Relaxed point defects in Cu2ZnSiTe2Se2 (C2)

Each is one defect in a periodic cell, named by the atoms that it adds and removes. Nearby atoms may have rearranged, and its site needn't be the most stable one. Unless it was free, the lattice is the bulk crystal's, which may come from another functional.

Fe in place of one Si atom (Cu12FeSe12Si5Te12Zn6, charge -2, atomic moments summing to 3.7 μB), relaxed in r2SCAN:
48
Lattice="-3.8788 8.6402 -5.1662 3.8788 8.6402 5.1662 5.0216 0 -10.3161" pbc="T T T"
Se 1.876 10.075 -13.538
Cu 2.543 11.514 -11.78
Cu 2.5 5.732 -11.688
Te 0.62 7.275 -10.968
Zn 4.935 8.548 -10.324
Zn 4.952 14.348 -10.32
Te 3.058 4.35 -9.632
Te 2.961 10.178 -9.635
Cu 1.113 8.58 -8.868
Se 5.613 7.153 -8.372
Se -0.758 10.049 -8.353
Se 5.633 12.935 -8.334
Fe 3.767 0.219 -7.736
Si 3.767 5.879 -7.735
Si 3.768 11.678 -7.736
Se 1.922 7.154 -7.1
Se 1.903 12.935 -7.137
Cu 0.007 5.759 -6.587
Cu 6.422 8.579 -6.604
Cu 0.028 11.51 -6.601
Te 4.477 4.351 -5.837
Te -1.88 7.293 -5.844
Te 4.574 10.178 -5.836
Zn 2.424 2.762 -5.221
Zn 2.584 14.349 -5.152
Zn 2.599 8.549 -5.148
Te 0.49 4.431 -4.462
Te 6.915 7.274 -4.504
Te 0.588 10.151 -4.515
Cu 5.038 5.732 -3.782
Cu -1.323 8.647 -3.76
Cu 4.992 11.514 -3.691
Se 3.158 7.151 -3.161
Se 3.106 12.924 -3.167
Si 1.257 0.164 -2.578
Si 1.257 5.943 -2.579
Si 1.257 11.659 -2.578
Se -0.645 7.152 -1.994
Se -0.593 12.924 -1.988
Se 5.658 10.074 -1.933
Cu 3.837 8.647 -1.394
Te 2.022 4.432 -0.695
Te 1.926 10.151 -0.64
Zn 0.09 2.762 0.066
Te 4.394 7.291 0.688
Cu 2.507 5.758 1.431
Cu 2.485 11.509 1.447
Se 3.272 10.048 3.198

Fe in place of one Si atom (Cu12FeSe12Si5Te12Zn6, atomic moments summing to 3.7 μB), loosely relaxed in r2SCAN:
48
Lattice="-3.8788 8.6402 -5.1662 3.8788 8.6402 5.1662 5.0216 0 -10.3161" pbc="T T T"
Se 1.841 10.094 -13.528
Cu 2.556 11.531 -11.782
Cu 2.514 5.734 -11.714
Te 0.626 7.257 -10.959
Zn 4.976 8.532 -10.32
Zn 4.99 14.319 -10.323
Te 2.993 10.17 -9.653
Te 3.028 4.375 -9.643
Cu 1.134 8.6 -8.875
Se 5.624 7.148 -8.355
Se -0.75 10.036 -8.345
Se 5.626 12.93 -8.331
Fe 3.768 0.194 -7.736
Si 3.767 5.879 -7.735
Si 3.768 11.65 -7.736
Se 1.911 7.148 -7.117
Se 1.909 12.929 -7.14
Cu 0.002 5.766 -6.571
Cu 6.4 8.6 -6.597
Cu 0.029 11.519 -6.609
Te 4.508 4.375 -5.828
Te -1.878 7.296 -5.818
Te 4.542 10.171 -5.817
Zn 2.478 2.768 -5.181
Zn 2.561 8.533 -5.151
Zn 2.544 14.32 -5.149
Te 0.5 4.406 -4.481
Te 6.908 7.257 -4.513
Te 0.556 10.168 -4.513
Cu 5.022 5.733 -3.756
Cu -1.34 8.672 -3.739
Cu 4.979 11.531 -3.689
Se 3.147 7.155 -3.157
Se 3.109 12.944 -3.16
Si 1.257 0.147 -2.577
Si 1.257 5.897 -2.577
Si 1.257 11.661 -2.578
Se -0.633 7.156 -1.997
Se -0.596 12.943 -1.996
Se 5.695 10.094 -1.944
Cu 3.854 8.673 -1.416
Te 2.014 4.406 -0.673
Te 1.957 10.168 -0.642
Zn 0.035 2.768 0.024
Te 4.391 7.296 0.664
Cu 2.512 5.766 1.416
Cu 2.484 11.519 1.453
Se 3.263 10.036 3.189

Fe in place of one Si atom (Cu12FeSe12Si5Te12Zn6, charge +2, atomic moments summing to 2.1 μB), relaxed in r2SCAN:
48
Lattice="-3.8788 8.6402 -5.1662 3.8788 8.6402 5.1662 5.0216 0 -10.3161" pbc="T T T"
Se 1.803 10.089 -13.538
Cu 2.543 11.511 -11.792
Cu 2.502 5.744 -11.735
Te 0.612 7.26 -10.977
Zn 4.997 8.531 -10.318
Zn 4.993 14.308 -10.346
Te 3.002 10.173 -9.656
Te 3.017 4.377 -9.641
Cu 1.13 8.604 -8.888
Se -0.744 10.03 -8.353
Se 5.639 7.147 -8.35
Se 5.631 12.938 -8.343
Fe 3.768 0.174 -7.735
Si 3.767 5.905 -7.736
Si 3.768 11.662 -7.735
Se 1.895 7.147 -7.122
Se 1.904 12.938 -7.128
Cu -0.005 5.763 -6.576
Cu 6.406 8.603 -6.582
Cu 0.031 11.517 -6.615
Te 4.519 4.377 -5.83
Te -1.89 7.3 -5.803
Te 4.534 10.171 -5.815
Zn 2.538 8.53 -5.155
Zn 2.477 2.789 -5.147
Zn 2.541 14.308 -5.126
Te 0.495 4.414 -4.475
Te 6.923 7.26 -4.492
Te 0.545 10.161 -4.519
Cu 5.035 5.743 -3.735
Cu -1.367 8.683 -3.722
Cu 4.993 11.509 -3.679
Se 3.151 7.155 -3.165
Se 3.117 12.925 -3.154
Si 1.257 0.146 -2.578
Si 1.257 5.911 -2.578
Si 1.257 11.647 -2.578
Se -0.637 7.154 -1.991
Se -0.604 12.925 -2.001
Se 5.732 10.089 -1.933
Cu 3.88 8.682 -1.433
Te 2.018 4.413 -0.68
Te 1.969 10.162 -0.636
Zn 0.036 2.786 -0.009
Te 4.402 7.3 0.648
Cu 2.517 5.762 1.421
Cu 2.482 11.517 1.46
Se 3.257 10.029 3.197

Fe in place of one Si atom (Cu12FeSe12Si5Te12Zn6, charge -4, atomic moments summing to 2.3 μB), relaxed in r2SCAN:
48
Lattice="-3.8788 8.6402 -5.1662 3.8788 8.6402 5.1662 5.0216 0 -10.3161" pbc="T T T"
Se 1.88 10.058 -13.515
Cu 2.571 11.504 -11.772
Cu 2.513 5.742 -11.692
Te 0.619 7.265 -10.959
Zn 4.93 8.538 -10.322
Zn 4.968 14.352 -10.298
Zn 5.073 2.725 -10.209
Te 3.038 4.323 -9.646
Te 2.988 10.144 -9.65
Cu 1.12 8.583 -8.871
Se 5.631 7.162 -8.387
Se -0.75 10.06 -8.357
Se 5.78 13.005 -8.394
Fe 3.767 0.178 -7.736
Si 3.767 5.869 -7.736
Si 3.767 11.776 -7.737
Se 1.904 7.162 -7.086
Se 1.755 13.007 -7.077
Cu -0.002 5.768 -6.579
Cu 6.414 8.583 -6.601
Cu -0.029 11.503 -6.571
Te 4.497 4.323 -5.825
Te -1.894 7.302 -5.846
Te 4.546 10.145 -5.822
Zn 2.464 2.723 -5.263
Zn 2.604 8.539 -5.151
Zn 2.569 14.351 -5.172
Te 0.557 4.413 -4.486
Te 6.917 7.265 -4.512
Te 0.599 10.134 -4.513
Cu 5.022 5.743 -3.779
Cu -1.322 8.649 -3.755
Cu 4.965 11.504 -3.698
Se 3.14 7.156 -3.162
Se 3.105 12.949 -3.172
Si 1.257 0.181 -2.578
Si 1.256 5.926 -2.579
Si 1.257 11.673 -2.577
Se -0.627 7.155 -1.994
Se 5.654 10.056 -1.956
Se -0.592 12.95 -1.982
Cu 3.834 8.648 -1.399
Te 1.957 4.415 -0.671
Te 1.914 10.134 -0.642
Te 4.408 7.3 0.691
Cu 2.516 5.767 1.425
Cu 2.545 11.502 1.417
Se 3.263 10.059 3.204

Fe in place of one Si atom (Cu12FeSe12Si5Te12Zn6, charge -3, atomic moments summing to 2.9 μB), relaxed in r2SCAN:
48
Lattice="-3.8788 8.6402 -5.1662 3.8788 8.6402 5.1662 5.0216 0 -10.3161" pbc="T T T"
Se 1.899 10.067 -13.505
Cu 2.561 11.53 -11.782
Cu 2.493 5.727 -11.674
Te 0.635 7.29 -10.968
Zn 4.926 8.547 -10.324
Zn 4.929 14.364 -10.311
Te 3.073 4.323 -9.637
Te 2.958 10.185 -9.633
Cu 1.11 8.584 -8.862
Se 5.613 7.16 -8.385
Se -0.766 10.055 -8.354
Se 5.631 12.938 -8.33
Fe 3.771 0.2 -7.737
Si 3.765 5.875 -7.737
Si 3.767 11.678 -7.734
Se 1.919 7.163 -7.087
Se 1.902 12.938 -7.138
Cu 0.004 5.767 -6.586
Cu 6.424 8.582 -6.613
Cu 0.028 11.509 -6.593
Te 4.462 4.326 -5.836
Te -1.891 7.292 -5.841
Te 4.577 10.183 -5.836
Zn 2.417 2.73 -5.26
Zn 2.604 14.363 -5.16
Zn 2.608 8.549 -5.146
Te 0.494 4.429 -4.465
Te 6.9 7.296 -4.505
Te 0.61 10.136 -4.52
Cu 5.045 5.728 -3.796
Cu -1.317 8.651 -3.761
Cu 4.982 11.522 -3.684
Se 3.161 7.146 -3.16
Se 3.107 12.946 -3.177
Si 1.259 0.163 -2.579
Si 1.255 5.944 -2.579
Si 1.258 11.672 -2.578
Se -0.65 7.147 -1.997
Se 5.638 10.058 -1.96
Se -0.588 12.951 -1.981
Cu 3.829 8.647 -1.393
Te 2.014 4.429 -0.691
Te 1.905 10.134 -0.635
Zn 0.096 2.727 0.103
Te 4.406 7.292 0.685
Cu 2.509 5.768 1.429
Cu 2.483 11.506 1.441
Se 3.281 10.051 3.199

Fe in place of one Si atom (Cu12FeSe12Si5Te12Zn6, charge -1, atomic moments summing to 4.5 μB), loosely relaxed in r2SCAN:
48
Lattice="-3.8788 8.6402 -5.1662 3.8788 8.6402 5.1662 5.0216 0 -10.3161" pbc="T T T"
Se 1.854 10.085 -13.529
Cu 2.552 11.522 -11.77
Cu 2.512 5.727 -11.712
Te 0.629 7.252 -10.96
Zn 4.954 8.548 -10.324
Zn 4.992 14.329 -10.331
Te 3.033 4.373 -9.636
Te 2.976 10.176 -9.637
Cu 1.122 8.592 -8.866
Se 5.615 7.15 -8.363
Se -0.758 10.046 -8.357
Se 5.628 12.927 -8.337
Fe 3.767 0.2 -7.736
Si 3.768 5.881 -7.735
Si 3.767 11.668 -7.736
Se 1.92 7.15 -7.109
Se 1.907 12.927 -7.134
Cu 0.008 5.761 -6.581
Cu 6.412 8.593 -6.605
Cu 0.028 11.507 -6.607
Te 4.502 4.373 -5.834
Te -1.87 7.297 -5.834
Te 4.557 10.177 -5.833
Zn 2.454 2.785 -5.201
Zn 2.58 8.549 -5.148
Zn 2.545 14.33 -5.141
Te 0.486 4.416 -4.476
Te 6.907 7.251 -4.512
Te 0.565 10.165 -4.51
Cu 5.024 5.727 -3.758
Cu -1.33 8.658 -3.742
Cu 4.983 11.522 -3.7
Se 3.143 7.148 -3.164
Se 3.109 12.932 -3.16
Si 1.256 0.158 -2.578
Si 1.257 5.907 -2.578
Si 1.257 11.662 -2.578
Se -0.63 7.148 -1.993
Se -0.596 12.932 -1.994
Se 5.681 10.085 -1.942
Cu 3.844 8.657 -1.413
Te 2.028 4.417 -0.679
Te 1.949 10.164 -0.646
Zn 0.062 2.787 0.046
Te 4.383 7.295 0.678
Cu 2.504 5.76 1.427
Cu 2.485 11.507 1.452
Se 3.272 10.046 3.203

Fe in place of one Si atom (Cu12FeSe12Si5Te12Zn6, charge +1, atomic moments summing to 2.9 μB), loosely relaxed in r2SCAN:
48
Lattice="-3.8788 8.6402 -5.1662 3.8788 8.6402 5.1662 5.0216 0 -10.3161" pbc="T T T"
Se 1.826 10.086 -13.533
Cu 2.559 11.523 -11.793
Cu 2.514 5.742 -11.723
Te 0.63 7.263 -10.957
Zn 4.98 8.533 -10.325
Te 2.997 10.176 -9.659
Te 3.015 4.385 -9.634
Cu 1.136 8.607 -8.871
Se 5.63 7.155 -8.361
Se -0.747 10.042 -8.35
Se 5.622 12.946 -8.336
Fe 3.768 0.19 -7.737
Si 3.767 5.902 -7.736
Si 3.768 11.655 -7.737
Se 1.904 7.155 -7.112
Se 1.914 12.946 -7.136
Cu 0 5.764 -6.566
Cu 6.399 8.606 -6.602
Cu 0.04 11.531 -6.615
Te 4.518 4.385 -5.839
Te -1.871 7.307 -5.819
Te 4.539 10.175 -5.815
Zn 2.481 2.783 -5.169
Zn 2.558 8.532 -5.149
Zn 2.533 14.327 -5.13
Te 0.495 4.406 -4.481
Te 6.906 7.261 -4.516
Te 0.558 10.169 -4.522
Cu 5.022 5.741 -3.75
Cu -1.34 8.685 -3.737
Cu 4.974 11.523 -3.681
Se 3.144 7.158 -3.154
Se 3.11 12.946 -3.151
Si 1.257 0.156 -2.578
Si 1.257 5.892 -2.578
Si 1.257 11.655 -2.579
Se -0.63 7.158 -2.003
Se -0.598 12.945 -2.006
Se 5.709 10.085 -1.941
Cu 3.855 8.685 -1.42
Te 2.019 4.406 -0.675
Te 1.957 10.17 -0.636
Zn 0.031 2.784 0.011
Zn -0.018 14.326 -0.027
Te 4.386 7.307 0.662
Cu 2.514 5.765 1.41
Cu 2.474 11.531 1.458
Se 3.26 10.041 3.192

Mn in place of one Si atom (Cu12MnSe12Si5Te12Zn6, charge +3, atomic moments summing to 2.2 μB), relaxed in r2SCAN:
48
Lattice="-3.8788 8.6402 -5.1662 3.8788 8.6402 5.1662 5.0216 0 -10.3161" pbc="T T T"
Se 1.88 10.102 -13.547
Cu 2.562 11.544 -11.799
Cu 2.526 5.715 -11.726
Te 0.641 7.206 -10.915
Zn 4.944 8.536 -10.337
Te 2.974 10.175 -9.67
Te 3.035 4.357 -9.636
Cu 1.123 8.587 -8.862
Se 5.627 7.167 -8.382
Se -0.738 10.042 -8.362
Se 5.623 12.937 -8.345
Mn 3.767 0.175 -7.734
Si 3.767 5.896 -7.735
Si 3.769 11.642 -7.737
Se 1.909 7.169 -7.09
Se 1.914 12.934 -7.128
Cu 0.008 5.781 -6.586
Cu 6.413 8.585 -6.611
Cu 0.033 11.526 -6.629
Te 4.501 4.359 -5.834
Te -1.885 7.311 -5.807
Te 4.564 10.176 -5.801
Zn 2.453 2.763 -5.173
Zn 2.591 8.539 -5.134
Zn 2.536 14.314 -5.118
Te 6.893 7.207 -4.556
Te 0.494 4.406 -4.497
Te 0.584 10.178 -4.539
Cu 5.009 5.716 -3.742
Cu -1.309 8.692 -3.736
Cu 4.972 11.543 -3.671
Se 3.149 7.149 -3.152
Se 3.11 12.939 -3.145
Si 1.257 0.152 -2.578
Si 1.256 5.896 -2.579
Si 1.256 11.647 -2.576
Se -0.637 7.149 -2.002
Se -0.598 12.94 -2.01
Se 5.653 10.103 -1.923
Cu 3.822 8.691 -1.418
Te 2.02 4.407 -0.659
Te 1.93 10.177 -0.616
Zn 0.061 2.763 0.016
Zn -0.022 14.318 -0.038
Te 4.401 7.311 0.649
Cu 2.507 5.782 1.431
Cu 2.48 11.526 1.473
Se 3.252 10.041 3.205

Mn in place of one Si atom (Cu12MnSe12Si5Te12Zn6, charge +1, atomic moments summing to 2.1 μB), relaxed in r2SCAN:
48
Lattice="-3.8788 8.6402 -5.1662 3.8788 8.6402 5.1662 5.0216 0 -10.3161" pbc="T T T"
Se 1.871 10.116 -13.552
Cu 2.551 11.526 -11.785
Cu 2.516 5.724 -11.719
Te 0.633 7.218 -10.927
Zn 4.953 8.541 -10.326
Zn 4.991 14.311 -10.348
Te 3.037 4.358 -9.632
Te 2.975 10.18 -9.648
Cu 1.126 8.59 -8.869
Se 5.625 7.151 -8.374
Se -0.747 10.034 -8.35
Se 5.632 12.937 -8.342
Mn 3.767 0.188 -7.736
Si 3.767 5.905 -7.736
Si 3.768 11.668 -7.736
Se 1.91 7.152 -7.097
Se 1.902 12.936 -7.13
Cu -0.003 5.767 -6.573
Cu 6.409 8.59 -6.603
Cu 0.03 11.516 -6.612
Te 4.499 4.359 -5.839
Te -1.888 7.303 -5.813
Te 4.562 10.181 -5.823
Zn 2.447 2.778 -5.152
Zn 2.585 8.541 -5.144
Zn 2.543 14.31 -5.125
Te 0.49 4.422 -4.468
Te 6.902 7.218 -4.545
Te 0.579 10.161 -4.526
Cu 5.021 5.724 -3.751
Cu -1.328 8.678 -3.739
Cu 4.984 11.526 -3.687
Se 3.155 7.152 -3.158
Se 3.108 12.93 -3.149
Si 1.256 0.153 -2.578
Si 1.257 5.92 -2.578
Si 1.257 11.649 -2.578
Se -0.64 7.153 -1.996
Se -0.595 12.929 -2.006
Se 5.663 10.117 -1.919
Cu 3.844 8.677 -1.415
Te 2.023 4.424 -0.687
Te 1.936 10.161 -0.631
Zn 0.069 2.777 -0.003
Te 4.401 7.301 0.657
Cu 2.515 5.766 1.419
Cu 2.483 11.516 1.456
Se 3.259 10.035 3.195

Mn in place of one Si atom (Cu12MnSe12Si5Te12Zn6, charge -1, atomic moments summing to 3.7 μB), relaxed in r2SCAN:
48
Lattice="-3.8788 8.6402 -5.1662 3.8788 8.6402 5.1662 5.0216 0 -10.3161" pbc="T T T"
Se 1.918 10.116 -13.538
Cu 2.564 11.55 -11.777
Cu 2.521 5.719 -11.694
Te 0.634 7.235 -10.925
Zn 4.937 8.538 -10.322
Zn 4.974 14.328 -10.319
Te 3.065 4.339 -9.639
Te 2.971 10.182 -9.647
Cu 1.129 8.591 -8.862
Se 5.614 7.148 -8.374
Se -0.755 10.04 -8.353
Se 5.632 12.935 -8.332
Mn 3.767 0.215 -7.736
Si 3.768 5.871 -7.735
Si 3.768 11.664 -7.735
Se 1.921 7.148 -7.098
Se 1.904 12.934 -7.139
Cu 0 5.768 -6.577
Cu 6.407 8.589 -6.609
Cu 0.028 11.514 -6.611
Te 4.471 4.34 -5.832
Te -1.887 7.297 -5.828
Te 4.565 10.181 -5.824
Zn 2.423 2.757 -5.199
Zn 2.597 8.538 -5.15
Zn 2.561 14.329 -5.153
Te 0.49 4.427 -4.465
Te 6.9 7.234 -4.546
Te 0.586 10.157 -4.525
Cu 5.014 5.718 -3.776
Cu -1.314 8.655 -3.757
Cu 4.972 11.549 -3.694
Se 3.161 7.155 -3.156
Se 3.096 12.943 -3.162
Si 1.257 0.155 -2.578
Si 1.257 5.932 -2.578
Si 1.257 11.656 -2.578
Se -0.647 7.154 -2
Se -0.582 12.943 -1.994
Se 5.616 10.116 -1.933
Cu 3.828 8.654 -1.397
Te 2.023 4.427 -0.691
Te 1.926 10.156 -0.631
Zn 0.092 2.756 0.044
Te 4.4 7.297 0.673
Cu 2.513 5.767 1.422
Cu 2.485 11.513 1.456
Se 3.268 10.04 3.198

Mn in place of one Si atom (Cu12MnSe12Si5Te12Zn6, charge -3, atomic moments summing to 3.9 μB), loosely relaxed in r2SCAN:
48
Lattice="-3.8788 8.6402 -5.1662 3.8788 8.6402 5.1662 5.0216 0 -10.3161" pbc="T T T"
Se 1.962 10.109 -13.539
Cu 2.532 5.692 -11.686
Cu 2.558 11.535 -11.741
Te 0.68 7.25 -10.937
Zn 4.956 8.548 -10.324
Zn 4.926 14.357 -10.315
Te 3.1 4.281 -9.664
Te 2.969 10.16 -9.625
Cu 1.104 8.59 -8.832
Se 5.683 7.192 -8.427
Se -0.776 10.047 -8.357
Se 5.618 12.934 -8.345
Mn 3.771 0.249 -7.734
Si 3.768 5.902 -7.736
Si 3.768 11.667 -7.735
Se 1.916 12.933 -7.126
Se 1.853 7.193 -7.045
Cu -0.019 5.767 -6.575
Cu 6.431 8.588 -6.638
Cu 0.029 11.501 -6.609
Te 4.435 4.281 -5.807
Te -1.918 7.282 -5.826
Te 4.567 10.161 -5.845
Zn 2.406 2.742 -5.208
Zn 2.607 14.356 -5.158
Zn 2.579 8.549 -5.148
Te 0.479 4.428 -4.457
Te 6.854 7.251 -4.532
Te 0.619 10.165 -4.518
Cu 5.003 5.692 -3.784
Cu -1.277 8.643 -3.775
Cu 4.977 11.535 -3.728
Se 3.152 7.148 -3.158
Se 3.128 12.966 -3.178
Si 1.256 0.145 -2.578
Si 1.256 5.939 -2.579
Si 1.258 11.7 -2.577
Se -0.639 7.148 -1.998
Se -0.615 12.965 -1.977
Se 5.577 10.107 -1.934
Cu 3.793 8.643 -1.38
Te 2.033 4.429 -0.7
Te 1.896 10.163 -0.636
Zn 0.106 2.742 0.051
Te 4.43 7.281 0.671
Cu 2.533 5.765 1.419
Cu 2.482 11.502 1.454
Se 3.288 10.047 3.201

Mn in place of one Si atom (Cu12MnSe12Si5Te12Zn6, charge -2, atomic moments summing to 4.5 μB), relaxed in r2SCAN:
48
Lattice="-3.8788 8.6402 -5.1662 3.8788 8.6402 5.1662 5.0216 0 -10.3161" pbc="T T T"
Se 1.944 10.11 -13.539
Cu 2.561 11.544 -11.763
Cu 2.521 5.715 -11.69
Te 0.643 7.231 -10.924
Zn 4.924 8.549 -10.324
Zn 4.975 14.343 -10.324
Te 3.07 4.335 -9.634
Te 2.955 10.183 -9.633
Cu 1.117 8.583 -8.851
Se 5.604 7.148 -8.38
Se -0.761 10.051 -8.358
Se 5.634 12.933 -8.336
Mn 3.768 0.23 -7.737
Si 3.767 5.869 -7.735
Si 3.767 11.679 -7.737
Se 1.931 7.15 -7.091
Se 1.901 12.932 -7.136
Cu 0.011 5.76 -6.586
Cu 6.418 8.582 -6.62
Cu 0.025 11.505 -6.603
Te 4.463 4.338 -5.835
Te -1.873 7.298 -5.844
Te 4.581 10.184 -5.84
Zn 2.413 2.76 -5.221
Zn 2.611 8.552 -5.147
Zn 2.562 14.343 -5.149
Te 0.487 4.431 -4.461
Te 6.893 7.23 -4.549
Te 0.606 10.155 -4.518
Cu 5.013 5.717 -3.779
Cu -1.295 8.643 -3.764
Cu 4.974 11.541 -3.707
Se 3.155 7.153 -3.16
Se 3.095 12.937 -3.165
Si 1.257 0.166 -2.578
Si 1.256 5.941 -2.579
Si 1.258 11.659 -2.577
Se -0.643 7.152 -1.994
Se -0.58 12.936 -1.99
Se 5.591 10.108 -1.932
Cu 3.811 8.64 -1.386
Te 2.025 4.432 -0.695
Te 1.909 10.153 -0.636
Zn 0.1 2.76 0.064
Te 4.387 7.295 0.691
Cu 2.502 5.759 1.431
Cu 2.488 11.504 1.447
Se 3.274 10.05 3.202

Mn in place of one Si atom (Cu12MnSe12Si5Te12Zn6, atomic moments summing to 2.9 μB), relaxed in r2SCAN:
48
Lattice="-3.8788 8.6402 -5.1662 3.8788 8.6402 5.1662 5.0216 0 -10.3161" pbc="T T T"
Se 1.891 10.094 -13.552
Cu 2.553 11.525 -11.794
Cu 2.513 5.724 -11.708
Te 0.638 7.243 -10.917
Zn 4.939 8.535 -10.329
Zn 4.986 14.332 -10.341
Te 2.974 10.182 -9.654
Te 3.041 4.359 -9.626
Cu 1.135 8.594 -8.849
Se 5.621 7.151 -8.386
Se -0.746 10.039 -8.347
Se 5.626 12.946 -8.342
Mn 3.767 0.191 -7.735
Si 3.767 5.9 -7.736
Si 3.768 11.665 -7.736
Se 1.914 7.151 -7.085
Se 1.91 12.946 -7.129
Cu -0.003 5.76 -6.575
Cu 6.401 8.591 -6.62
Cu 0.035 11.527 -6.611
Te 4.494 4.359 -5.845
Te -1.881 7.303 -5.827
Te 4.563 10.18 -5.819
Zn 2.455 2.762 -5.178
Zn 2.596 8.535 -5.142
Zn 2.55 14.333 -5.131
Te 6.899 7.242 -4.554
Te 0.499 4.416 -4.47
Te 0.59 10.158 -4.529
Cu 5.024 5.723 -3.763
Cu -1.31 8.667 -3.756
Cu 4.981 11.524 -3.678
Se 3.105 12.932 -3.157
Se 3.159 7.149 -3.149
Si 1.257 0.159 -2.578
Si 1.257 5.918 -2.578
Si 1.257 11.65 -2.578
Se -0.645 7.151 -2.007
Se -0.592 12.932 -1.997
Se 5.643 10.094 -1.919
Cu 3.823 8.665 -1.397
Te 2.013 4.417 -0.685
Te 1.923 10.159 -0.627
Zn 0.057 2.762 0.022
Te 4.395 7.3 0.672
Cu 2.516 5.759 1.42
Cu 2.479 11.526 1.456
Se 3.258 10.038 3.192
